Relaxed structures from a DFT study of these cases:
- an N dangling bond (backed by three Ga) with Se in place of the N near the interface of Al2O3 on GaN(0001)
- an N dangling bond (backed by three Ga) near the interface of Al2O3 on GaN(0001)

They can include metastable forms and reference structures, such as a clean host or a free molecule. Learned potentials proposed many of the starting structures, and made any amorphous part.

A periodic cell (Al52Ga75H3N74O79Se, charge +1, net moment 1 μB), relaxed in r2SCAN:
284
Lattice="11.4785 0 0 -0.4415 11.47 0 -0.3313 -0.3754 23.6772" pbc="T T T"
N 7.881 5.495 0.039
N 0.773 10.161 0.041
N 8.719 2.454 0.106
N 2.543 3.947 0.088
N 10.912 4.746 0.13
N 6.543 0.196 0.232
N 0.326 1.709 0.197
N 4.816 6.247 0.173
N 6.947 8.569 0.158
N 3.94 9.415 0.186
N 9.992 7.85 0.288
N 9.143 10.903 0.289
Ga 5.157 1.494 0.667
Ga 2.165 2.157 0.704
Ga 7.35 3.744 0.666
Ga 2.544 10.634 0.743
Ga 10.437 2.992 0.774
Ga 4.318 4.465 0.752
Ga 1.187 5.092 0.822
Ga 9.579 6.008 0.805
Ga 6.598 6.751 0.771
Ga 3.639 7.619 0.828
Ga 0.238 8.47 0.835
Ga 5.685 9.868 0.831
Ga 10.944 11.379 0.803
Ga 8.29 0.744 0.854
Ga 8.653 9.106 0.888
N 5.184 1.446 2.667
N 2.11 2.196 2.68
N 10.496 2.971 2.729
N 7.397 3.734 2.677
N 4.307 4.492 2.717
N 1.225 5.248 2.745
N 6.54 6.793 2.737
N 3.455 7.57 2.748
N 2.54 10.624 2.712
N 10.948 11.383 2.748
N 8.285 0.698 2.784
N 9.617 6.02 2.758
N 0.347 8.343 2.756
N 8.721 9.1 2.813
N 5.652 9.865 2.77
Ga 3.435 0.936 3.347
Ga 5.644 3.216 3.333
Ga 6.507 0.194 3.375
Ga 0.352 1.702 3.369
Ga 8.723 2.488 3.379
Ga 2.557 3.966 3.367
Ga 10.934 4.746 3.396
Ga 7.845 5.499 3.364
Ga 4.776 6.268 3.361
Ga 1.676 7.045 3.352
Ga 10.052 7.806 3.393
Ga 6.957 8.573 3.411
Ga 3.873 9.368 3.377
Ga 0.796 10.124 3.405
Ga 9.176 10.891 3.405
N 6.517 0.185 5.323
N 3.424 0.937 5.306
N 0.347 1.695 5.325
N 8.739 2.472 5.333
N 5.644 3.225 5.295
N 2.541 3.982 5.322
N 10.941 4.749 5.345
N 7.85 5.517 5.315
N 4.76 6.29 5.311
N 1.664 7.043 5.312
N 10.062 7.809 5.34
N 3.866 9.358 5.324
N 0.783 10.107 5.346
N 6.966 8.59 5.352
N 9.184 10.884 5.352
Ga 4.315 4.5 5.93
Ga 3.427 7.567 5.946
Ga 11.389 -0.082 5.999
Ga 8.286 0.684 5.971
Ga 5.184 1.451 5.954
Ga 2.102 2.201 5.981
Ga 10.507 2.964 5.989
Ga 7.405 3.74 5.959
Ga 1.225 5.265 5.983
Ga 9.61 6.026 5.972
Ga 6.53 6.798 5.955
Ga 0.347 8.32 5.983
Ga 8.745 9.095 5.98
Ga 5.633 9.873 5.965
Ga 2.543 10.631 5.979
N 8.293 0.668 7.919
N 5.175 1.45 7.897
N 2.097 2.198 7.937
N 10.521 2.95 7.945
N 7.416 3.738 7.904
N 4.315 4.51 7.869
N 9.609 6.02 7.917
N 6.542 6.812 7.895
N 3.425 7.571 7.892
N 0.35 8.309 7.934
N 8.767 9.089 7.925
N 5.632 9.881 7.908
N 2.534 10.628 7.923
N -0.072 -0.097 7.95
N 1.219 5.26 7.952
Ga 5.637 3.232 8.511
Ga 2.573 3.977 8.547
Ga 4.769 6.299 8.491
Ga 6.98 8.614 8.521
Ga 3.864 9.358 8.543
Ga 6.512 0.201 8.564
Ga 3.425 0.929 8.591
Ga 0.352 1.666 8.639
Ga 8.74 2.449 8.55
Ga 10.908 4.747 8.585
Ga 7.846 5.526 8.565
Ga 1.679 7.053 8.58
Ga 10.07 7.785 8.591
Ga 0.792 10.078 8.617
Ga 9.196 10.877 8.585
N 5.633 3.255 10.43
N 4.781 6.321 10.407
N 6.988 8.667 10.446
N 6.487 0.25 10.505
N 3.4 0.925 10.539
N 8.742 2.45 10.482
N 2.602 3.976 10.502
N 7.816 5.534 10.519
N 10.072 7.752 10.538
N 3.853 9.372 10.477
N 9.219 10.885 10.525
N 0.348 1.634 10.626
N 10.878 4.744 10.553
N 1.698 7.029 10.556
N 0.803 10.017 10.574
Ga 1.225 5.217 11.01
Ga 7.393 3.721 11.054
Ga 4.376 4.559 11.074
Ga 6.509 6.869 11.076
Ga 3.487 7.586 11.094
Ga 8.772 9.11 11.098
Ga 5.631 9.923 11.068
Ga 8.279 0.669 11.185
Ga 5.145 1.525 11.178
Ga 2.125 2.215 11.211
Ga 10.477 2.929 11.15
Ga 2.538 10.611 11.21
Ga 9.536 6.022 11.284
Ga 0.339 8.238 11.262
Ga -0.511 11.271 11.303
H 8.314 0.597 12.716
O 1.111 5.036 12.837
O 6.583 7.388 12.832
O 4.781 1.955 12.943
O 7.319 3.368 12.87
O 4.779 4.79 12.906
O 3.875 7.504 12.89
O 9.074 8.96 12.918
O 5.327 9.997 12.877
O 1.838 2.462 13.041
O 10.399 3.011 13.077
O 9.037 6.132 13.131
O -0.248 10.706 13.086
O 2.555 10.837 13.084
O 0.229 7.856 13.159
Al 5.605 3.321 13.744
Al 8.14 7.672 13.669
Al 0.513 3.599 13.797
Al 5.291 8.382 13.812
Al 8.73 2.909 13.884
Al 4.023 6.063 13.926
Al 0.842 6.385 13.942
Al 4.159 10.896 13.943
Al 10.567 9.201 14.075
Al 1.131 11.147 14.3
Al 2.851 2.409 14.522
O 8.655 1.335 14.74
O -0.28 5.237 14.829
O 2.424 6.207 14.772
O 6.962 8.628 14.848
Al 9.347 5.74 14.917
O 5.538 0.476 15
O 4.119 3.623 14.984
O 4.242 9.421 14.971
O 5.083 6.861 15.057
O 9.655 7.632 15.093
O 3.049 0.746 15.203
O 0.412 0.793 15.155
O 6.652 2.985 15.219
O 8.982 4.02 15.18
O 0.712 9.636 15.227
O 9.438 10.246 15.207
Al 10.14 0.501 15.363
O 1.368 3.148 15.357
Al 7.026 1.18 15.584
O 7.529 5.949 15.631
Al 7.955 9.647 15.94
Al 6.502 7.322 16.123
Al 7.464 4.228 16.281
Al 4.504 0.847 16.491
Al 2.413 6.497 16.522
Al 0.622 1.97 16.622
Al -0.164 5.061 16.639
O 7.259 11.106 16.555
Al 4.346 3.977 16.718
Al 4.063 9.164 16.663
O 10.325 1.418 16.846
O 9.722 5.831 16.936
O 0.745 6.484 16.934
O 2.575 8.226 16.851
Al 0.975 9.127 16.89
Al 9.621 7.617 17.018
O 7.968 8.275 17.074
O 6.148 1.45 17.198
O 3.813 2.377 17.256
O 5.325 8.061 17.342
O 5.926 4.541 17.355
O 3.235 5.223 17.42
O 10.767 8.915 17.426
O -0.03 3.534 17.488
O 3.972 10.764 17.452
O 8.505 3.821 17.763
Al 9.572 2.464 18.018
Al 7.15 0.385 18.075
O 1.514 1.398 18.102
O 1.546 9.872 18.477
Al 9.061 5.366 18.676
O 8.494 1.202 18.764
Al 3.283 2.322 18.939
O 9.691 7.231 18.976
Al 5.066 7.689 19.055
Al 10.263 9.305 19.109
Al 1.522 -0.003 19.207
Al 5.893 4.648 19.182
O 5.905 10.812 19.242
O 2.126 3.679 19.337
O -0.636 11.021 19.311
Al 0.308 3.476 19.374
O 10.722 4.967 19.391
Al 2.934 5.32 19.379
O 4.655 6.022 19.424
O 3.748 8.83 19.416
O 8.676 10.125 19.365
Al 4.093 10.67 19.35
O 10.57 2.2 19.504
O 1.683 6.652 19.497
O 3.388 0.613 19.592
O 4.805 3.277 19.646
Al 1.938 8.466 19.646
Al 9.86 0.509 19.679
O 7.539 5.219 19.691
Al -0.209 6.666 19.808
O 6.478 8.117 19.945
Al 7.101 9.706 19.869
O 0.098 8.499 20.088
O 1.551 -0.21 21.142
O 6.704 2.058 21.343
O 0.53 3.642 21.314
O 3.098 5.08 21.287
O 4.009 10.662 21.321
O 9.317 0.636 21.416
O 2.05 8.8 21.429
Al 5.226 2.942 21.518
O 5.82 4.763 21.523
O 10.629 6.276 21.498
O 3.411 2.287 21.552
O 8.939 3.837 21.568
Al 7.605 5.138 21.621
O 7.223 9.774 21.645
Al 3.167 0.471 21.659
O 7.968 6.933 21.734
O 4.806 7.649 21.757
O 10.013 9.272 21.755
Al 0.457 9.644 21.751
Al 8.322 2.124 21.885
Al 2.232 3.633 21.863
Al 10.578 4.5 21.918
Al 6.601 8.088 21.885
Al 4.494 5.89 21.973
Al 3.676 9.047 21.997
Al 9.58 7.535 22.128
Al 8.75 10.488 22.142
H 6.244 -0.209 22.887
H -0.023 1.307 22.853
Se 1.369 6.678 23.307
N 3.101 0.504 23.65
N 5.262 2.869 23.654

A periodic cell (Al52Ga75H3N74O79Se, charge +2), relaxed in r2SCAN:
284
Lattice="11.4785 0 0 -0.4415 11.47 0 -0.3313 -0.3754 23.6772" pbc="T T T"
N 7.879 5.496 0.043
N 0.775 10.158 0.042
N 8.717 2.457 0.106
N 2.543 3.95 0.084
N 10.91 4.747 0.127
N 6.543 0.199 0.231
N 0.325 1.709 0.195
N 4.814 6.247 0.17
N 6.949 8.57 0.16
N 3.942 9.417 0.184
N 9.993 7.851 0.29
N 9.142 10.906 0.289
Ga 5.154 1.496 0.665
Ga 2.163 2.159 0.7
Ga 7.347 3.747 0.665
Ga 4.315 4.468 0.749
Ga 2.544 10.636 0.74
Ga 10.435 2.994 0.77
Ga 1.182 5.093 0.819
Ga 9.578 6.01 0.803
Ga 6.596 6.755 0.77
Ga 3.64 7.625 0.826
Ga 0.238 8.471 0.836
Ga 5.686 9.872 0.828
Ga 10.943 11.38 0.801
Ga 8.289 0.747 0.852
Ga 8.654 9.111 0.886
N 5.184 1.446 2.667
N 2.11 2.196 2.678
N 10.497 2.971 2.728
N 7.398 3.734 2.678
N 4.307 4.493 2.715
N 1.225 5.249 2.743
N 6.54 6.794 2.736
N 3.456 7.57 2.747
N 2.541 10.623 2.711
N 10.95 11.383 2.747
N 8.286 0.698 2.783
N 9.618 6.021 2.757
N 0.348 8.342 2.756
N 8.723 9.1 2.813
N 5.653 9.865 2.768
Ga 3.437 0.936 3.345
Ga 5.645 3.215 3.331
Ga 6.509 0.194 3.374
Ga 0.353 1.702 3.368
Ga 8.725 2.488 3.378
Ga 2.558 3.965 3.365
Ga 10.935 4.745 3.395
Ga 7.847 5.498 3.363
Ga 4.777 6.267 3.36
Ga 1.678 7.044 3.352
Ga 10.054 7.806 3.393
Ga 6.959 8.573 3.41
Ga 3.876 9.369 3.376
Ga 0.798 10.124 3.404
Ga 9.178 10.892 3.404
N 6.519 0.185 5.322
N 3.424 0.937 5.305
N 0.348 1.695 5.324
N 8.741 2.472 5.332
N 5.645 3.226 5.293
N 2.541 3.982 5.32
N 10.943 4.749 5.344
N 7.851 5.518 5.314
N 4.762 6.291 5.309
N 1.665 7.043 5.311
N 10.064 7.81 5.34
N 3.868 9.359 5.324
N 0.784 10.108 5.346
N 6.968 8.591 5.351
N 9.186 10.885 5.351
Ga 4.315 4.502 5.929
Ga 3.428 7.568 5.946
Ga 11.39 -0.08 6
Ga 8.287 0.686 5.97
Ga 5.184 1.452 5.953
Ga 2.103 2.202 5.982
Ga 10.508 2.965 5.99
Ga 7.406 3.741 5.958
Ga 1.226 5.266 5.985
Ga 9.611 6.027 5.973
Ga 6.531 6.799 5.954
Ga 0.347 8.321 5.984
Ga 8.746 9.097 5.981
Ga 5.634 9.874 5.964
Ga 2.544 10.632 5.98
N 8.297 0.666 7.918
N 5.178 1.448 7.894
N 2.1 2.197 7.937
N 10.525 2.949 7.945
N 7.42 3.737 7.901
N 4.317 4.509 7.867
N 9.612 6.019 7.917
N 6.546 6.811 7.893
N 3.427 7.57 7.891
N 0.353 8.308 7.934
N 8.771 9.088 7.925
N 5.635 9.879 7.906
N 2.536 10.626 7.923
N -0.068 -0.098 7.951
N 1.222 5.259 7.951
Ga 5.642 3.23 8.51
Ga 4.774 6.296 8.492
Ga 6.984 8.611 8.524
Ga 3.868 9.355 8.545
Ga 6.516 0.199 8.563
Ga 3.429 0.927 8.593
Ga 0.356 1.664 8.644
Ga 8.744 2.448 8.552
Ga 2.577 3.975 8.55
Ga 10.912 4.745 8.589
Ga 7.85 5.524 8.567
Ga 1.683 7.051 8.583
Ga 10.074 7.783 8.595
Ga 0.795 10.076 8.621
Ga 9.2 10.875 8.588
N 5.637 3.254 10.426
N 4.785 6.32 10.406
N 6.992 8.666 10.445
N 6.493 0.248 10.501
N 3.404 0.924 10.538
N 8.747 2.446 10.482
N 2.606 3.974 10.502
N 7.82 5.533 10.518
N 10.076 7.75 10.539
N 3.856 9.371 10.475
N 9.226 10.882 10.525
N 0.353 1.633 10.628
N 10.881 4.743 10.553
N 1.701 7.028 10.555
N 0.807 10.014 10.575
Ga 1.227 5.217 11.016
Ga 7.396 3.722 11.056
Ga 4.379 4.558 11.079
Ga 6.511 6.868 11.083
Ga 3.489 7.586 11.1
Ga 8.773 9.11 11.106
Ga 5.632 9.923 11.074
Ga 8.281 0.669 11.188
Ga 5.148 1.525 11.178
Ga 2.128 2.215 11.22
Ga 10.48 2.929 11.158
Ga 2.54 10.611 11.217
Ga 9.538 6.021 11.293
Ga 0.341 8.238 11.271
Ga -0.508 11.273 11.313
H 8.321 0.577 12.718
O 1.114 5.038 12.838
O 6.589 7.391 12.833
O 4.789 1.955 12.936
O 7.323 3.365 12.867
O 4.787 4.791 12.904
O 3.881 7.502 12.89
O 9.079 8.958 12.92
O 5.328 9.998 12.877
O 1.838 2.464 13.045
O 10.4 3.013 13.077
O 9.04 6.131 13.132
O -0.244 10.707 13.088
O 2.556 10.835 13.083
O 0.233 7.856 13.159
Al 5.609 3.32 13.746
Al 8.144 7.672 13.677
Al 0.511 3.604 13.804
Al 5.296 8.384 13.818
Al 8.73 2.91 13.89
Al 4.029 6.061 13.929
Al 0.848 6.386 13.947
Al 4.159 10.897 13.947
Al 10.57 9.201 14.085
Al 1.135 11.147 14.308
Al 2.846 2.411 14.531
O 8.658 1.332 14.734
O -0.277 5.234 14.827
O 2.431 6.205 14.772
O 6.964 8.63 14.85
Al 9.35 5.74 14.92
O 5.541 0.479 14.997
O 4.12 3.625 14.979
O 4.244 9.423 14.972
O 5.088 6.862 15.057
O 9.657 7.632 15.092
O 3.052 0.743 15.199
O 0.415 0.792 15.163
O 6.659 2.986 15.215
O 8.986 4.021 15.183
O 0.711 9.632 15.226
O 9.439 10.247 15.209
Al 10.142 0.502 15.367
O 1.366 3.15 15.361
Al 7.03 1.18 15.584
O 7.535 5.953 15.628
Al 7.956 9.65 15.943
Al 6.505 7.323 16.126
Al 7.466 4.231 16.279
Al 4.509 0.848 16.49
Al 2.418 6.502 16.522
Al 0.619 1.976 16.628
Al -0.158 5.066 16.639
O 7.262 11.111 16.557
Al 4.345 3.98 16.714
Al 4.067 9.167 16.664
O 10.323 1.428 16.845
O 9.727 5.832 16.938
O 0.745 6.496 16.921
O 2.581 8.228 16.854
Al 0.976 9.12 16.89
Al 9.622 7.618 17.019
O 7.969 8.277 17.076
O 6.148 1.455 17.196
O 3.81 2.379 17.247
O 5.924 4.546 17.347
O 5.327 8.063 17.343
O 3.232 5.223 17.422
O 10.766 8.916 17.426
O -0.023 3.543 17.495
O 3.974 10.767 17.452
O 8.501 3.825 17.765
Al 9.565 2.467 18.022
Al 7.148 0.389 18.075
O 1.52 1.406 18.108
O 1.546 9.871 18.476
Al 9.061 5.368 18.677
O 8.491 1.205 18.768
Al 3.268 2.319 18.924
O 9.69 7.231 18.979
Al 5.066 7.691 19.055
Al 10.263 9.311 19.106
Al 1.522 -0.003 19.206
Al 5.89 4.649 19.171
O 5.905 10.816 19.243
O 2.124 3.68 19.347
Al 4.094 10.673 19.349
O -0.636 11.026 19.307
Al 0.305 3.477 19.375
O 10.716 4.966 19.408
Al 2.932 5.323 19.376
O 4.654 6.025 19.428
O 3.749 8.832 19.423
O 8.678 10.128 19.375
O 10.567 2.202 19.504
O 1.679 6.654 19.494
O 3.387 0.615 19.595
O 4.801 3.279 19.639
Al 1.937 8.468 19.645
Al 9.86 0.512 19.68
O 7.533 5.222 19.689
Al -0.211 6.67 19.81
O 6.478 8.119 19.947
Al 7.1 9.709 19.869
O 0.095 8.505 20.091
O 1.549 -0.209 21.144
O 0.526 3.637 21.318
O 3.094 5.086 21.287
O 4.009 10.666 21.323
O 9.318 0.641 21.419
O 6.698 2.054 21.351
O 2.048 8.798 21.43
Al 5.221 2.944 21.501
O 5.818 4.76 21.528
O 10.634 6.282 21.506
O 3.414 2.289 21.558
O 8.933 3.84 21.569
Al 7.601 5.14 21.61
O 7.22 9.777 21.648
Al 3.168 0.473 21.65
O 7.968 6.933 21.738
Al 0.455 9.643 21.743
O 4.807 7.651 21.761
O 10.013 9.274 21.762
Al 8.319 2.126 21.881
Al 2.231 3.632 21.851
Al 10.574 4.502 21.905
Al 6.601 8.089 21.88
Al 4.495 5.892 21.963
Al 3.676 9.049 21.988
Al 9.579 7.539 22.126
Al 8.749 10.49 22.138
H 6.243 -0.204 22.886
H -0.025 1.308 22.85
Se 1.372 6.678 23.303
N 3.1 0.506 23.65
N 5.262 2.87 23.658

A periodic cell (Al52Ga75H3N74O79Se), relaxed in r2SCAN:
284
Lattice="11.4785 0 0 -0.4415 11.47 0 -0.3313 -0.3754 23.6772" pbc="T T T"
N 7.886 5.493 0.039
N 0.774 10.161 0.043
N 8.723 2.45 0.11
N 2.546 3.943 0.094
N 10.918 4.744 0.136
N 6.546 0.193 0.236
N 0.329 1.708 0.202
N 4.82 6.246 0.178
N 6.948 8.568 0.16
N 3.941 9.412 0.191
N 9.993 7.849 0.291
N 9.146 10.901 0.293
Ga 5.161 1.492 0.674
Ga 2.168 2.155 0.713
Ga 7.355 3.742 0.674
Ga 10.441 2.989 0.783
Ga 4.323 4.462 0.76
Ga 1.193 5.09 0.829
Ga 9.583 6.005 0.812
Ga 6.602 6.747 0.778
Ga 3.641 7.614 0.835
Ga 0.241 8.468 0.839
Ga 5.687 9.865 0.839
Ga 2.546 10.631 0.751
Ga 10.947 11.378 0.811
Ga 8.293 0.74 0.863
Ga 8.655 9.102 0.894
N 5.185 1.445 2.67
N 2.111 2.195 2.685
N 10.497 2.97 2.735
N 7.398 3.733 2.68
N 4.309 4.491 2.722
N 6.542 6.792 2.74
N 2.541 10.623 2.715
N 8.286 0.697 2.789
N 1.226 5.248 2.75
N 9.617 6.019 2.761
N 3.456 7.569 2.753
N 0.348 8.342 2.759
N 8.721 9.098 2.817
N 5.653 9.863 2.775
N 10.949 11.382 2.753
Ga 5.644 3.216 3.339
Ga 6.508 0.193 3.381
Ga 3.436 0.936 3.354
Ga 0.352 1.701 3.375
Ga 8.722 2.487 3.385
Ga 2.558 3.967 3.373
Ga 10.934 4.746 3.401
Ga 7.845 5.499 3.37
Ga 4.776 6.268 3.367
Ga 1.676 7.046 3.357
Ga 10.052 7.806 3.398
Ga 6.957 8.573 3.418
Ga 3.873 9.368 3.383
Ga 0.797 10.123 3.41
Ga 9.176 10.89 3.412
N 6.518 0.183 5.328
N 3.426 0.935 5.311
N 0.348 1.693 5.329
N 8.74 2.47 5.339
N 5.645 3.223 5.3
N 2.542 3.981 5.327
N 10.943 4.747 5.349
N 7.85 5.515 5.321
N 4.762 6.289 5.316
N 1.665 7.042 5.316
N 10.063 7.807 5.344
N 3.867 9.357 5.329
N 0.784 10.106 5.35
N 6.967 8.588 5.358
N 9.184 10.882 5.357
Ga 4.318 4.498 5.933
Ga 3.429 7.565 5.948
Ga 11.39 -0.085 6.002
Ga 8.288 0.681 5.975
Ga 5.187 1.448 5.959
Ga 2.105 2.199 5.984
Ga 10.509 2.962 5.991
Ga 7.407 3.737 5.963
Ga 1.228 5.263 5.985
Ga 9.611 6.023 5.975
Ga 6.532 6.795 5.959
Ga 0.349 8.317 5.985
Ga 8.747 9.092 5.983
Ga 5.635 9.87 5.969
Ga 2.545 10.629 5.982
N 8.292 0.668 7.925
N 5.175 1.45 7.903
N 2.097 2.198 7.941
N 10.519 2.95 7.949
N 7.414 3.738 7.911
N 4.314 4.51 7.875
N 9.608 6.019 7.922
N 6.541 6.812 7.9
N 3.424 7.571 7.897
N 0.349 8.309 7.938
N 8.766 9.088 7.93
N 5.632 9.881 7.913
N 2.533 10.627 7.928
N -0.074 -0.098 7.954
N 1.218 5.26 7.956
Ga 5.634 3.233 8.513
Ga 2.571 3.978 8.545
Ga 4.767 6.3 8.491
Ga 6.978 8.615 8.521
Ga 3.863 9.36 8.543
Ga 6.51 0.202 8.566
Ga 3.423 0.93 8.59
Ga 0.349 1.666 8.635
Ga 8.737 2.45 8.551
Ga 10.906 4.748 8.583
Ga 7.843 5.527 8.564
Ga 1.677 7.054 8.578
Ga 10.068 7.786 8.589
Ga 0.791 10.079 8.615
Ga 9.194 10.878 8.585
N 5.63 3.254 10.438
N 4.779 6.321 10.412
N 6.484 0.251 10.513
N 3.399 0.924 10.543
N 8.74 2.451 10.487
N 2.6 3.975 10.504
N 7.815 5.533 10.524
N 10.071 7.752 10.541
N 6.988 8.665 10.451
N 3.853 9.373 10.482
N 9.215 10.885 10.529
N 0.345 1.633 10.628
N 10.877 4.743 10.557
N 1.697 7.028 10.56
N 0.801 10.017 10.576
Ga 1.226 5.216 11.007
Ga 10.477 2.927 11.146
Ga 7.392 3.72 11.053
Ga 4.375 4.559 11.072
Ga 6.509 6.868 11.072
Ga 3.488 7.586 11.091
Ga 8.772 9.108 11.094
Ga 5.631 9.921 11.066
Ga 8.279 0.667 11.184
Ga 5.142 1.523 11.18
Ga 2.123 2.212 11.203
Ga 2.538 10.61 11.207
Ga 9.536 6.02 11.278
Ga 0.34 8.237 11.255
Ga -0.512 11.268 11.298
H 8.309 0.607 12.717
O 1.112 5.031 12.838
O 6.58 7.383 12.835
O 7.317 3.37 12.875
O 4.773 4.787 12.912
O 3.873 7.505 12.893
O 9.071 8.959 12.921
O 5.329 9.994 12.88
O 4.773 1.955 12.953
O 1.838 2.455 13.038
O 10.4 3.007 13.081
O 9.036 6.131 13.134
O -0.25 10.702 13.088
O 2.555 10.835 13.088
O 0.227 7.854 13.162
Al 5.605 3.322 13.745
Al 8.137 7.67 13.663
Al 0.518 3.59 13.793
Al 5.29 8.38 13.809
Al 8.732 2.906 13.882
Al 4.021 6.064 13.925
Al 0.841 6.38 13.938
Al 4.161 10.892 13.944
Al 10.566 9.198 14.069
Al 1.13 11.143 14.296
Al 2.861 2.404 14.511
O 8.655 1.335 14.746
O -0.282 5.237 14.832
O 2.422 6.205 14.774
Al 9.346 5.739 14.916
O 6.962 8.623 14.85
O 5.538 0.471 15.006
O 4.121 3.618 14.992
O 4.243 9.418 14.975
O 5.081 6.858 15.061
O 9.654 7.63 15.098
O 3.05 0.747 15.21
O 0.413 0.792 15.151
O 6.649 2.981 15.225
O 8.98 4.018 15.18
O 0.714 9.637 15.231
O 9.44 10.243 15.209
Al 10.142 0.498 15.36
O 1.373 3.144 15.354
Al 7.025 1.177 15.586
O 7.527 5.944 15.639
Al 7.957 9.642 15.939
Al 6.5 7.319 16.123
Al 7.465 4.224 16.285
Al 4.502 0.845 16.495
Al 2.413 6.493 16.524
Al 0.628 1.965 16.618
Al -0.165 5.057 16.639
O 7.259 11.1 16.555
Al 4.349 3.973 16.723
Al 4.064 9.16 16.666
O 10.329 1.413 16.843
O 9.722 5.827 16.94
O 0.746 6.475 16.943
O 2.574 8.223 16.853
Al 0.976 9.128 16.893
Al 9.622 7.615 17.019
O 7.969 8.273 17.076
O 6.15 1.444 17.202
O 3.818 2.374 17.27
O 5.326 8.058 17.344
O 5.928 4.533 17.364
O 3.238 5.222 17.421
O 10.769 8.911 17.43
O -0.029 3.528 17.486
O 3.974 10.76 17.454
O 8.509 3.816 17.765
Al 9.58 2.46 18.017
Al 7.154 0.379 18.076
O 1.509 1.387 18.098
O 1.548 9.869 18.48
Al 9.065 5.362 18.679
O 8.5 1.197 18.761
Al 3.304 2.325 18.959
O 9.692 7.228 18.978
Al 5.068 7.686 19.058
Al 10.264 9.299 19.115
Al 1.524 -0.004 19.209
Al 5.899 4.645 19.194
O 5.908 10.809 19.244
O 2.131 3.676 19.332
O -0.635 11.015 19.317
Al 0.314 3.473 19.375
O 10.73 4.965 19.384
Al 2.938 5.318 19.383
O 4.658 6.019 19.422
O 3.749 8.827 19.413
O 8.675 10.121 19.359
Al 4.094 10.667 19.355
O 10.575 2.196 19.504
O 1.689 6.649 19.501
O 3.391 0.61 19.592
Al 9.862 0.505 19.682
O 4.813 3.274 19.657
O 7.546 5.215 19.695
Al 1.939 8.464 19.65
Al -0.206 6.662 19.811
O 6.479 8.114 19.947
Al 7.104 9.701 19.872
O 0.102 8.492 20.088
O 1.554 -0.211 21.144
O 6.712 2.06 21.344
O 0.535 3.643 21.312
O 3.105 5.074 21.288
O 4.009 10.658 21.321
O 9.319 0.631 21.416
O 2.053 8.802 21.429
O 3.411 2.284 21.549
Al 5.234 2.941 21.541
O 5.824 4.765 21.524
O 10.626 6.269 21.497
O 8.947 3.834 21.571
Al 7.61 5.137 21.637
O 7.227 9.772 21.645
Al 3.168 0.468 21.671
O 7.971 6.934 21.734
O 4.806 7.647 21.755
O 10.014 9.269 21.751
Al 0.46 9.644 21.762
Al 8.327 2.122 21.895
Al 2.235 3.632 21.877
Al 10.584 4.496 21.93
Al 6.603 8.086 21.895
Al 4.496 5.888 21.986
Al 3.677 9.044 22.008
Al 9.583 7.532 22.135
Al 8.753 10.485 22.151
H 6.248 -0.212 22.892
H -0.021 1.305 22.858
Se 1.369 6.678 23.312
N 3.103 0.501 23.652
N 5.265 2.868 23.652
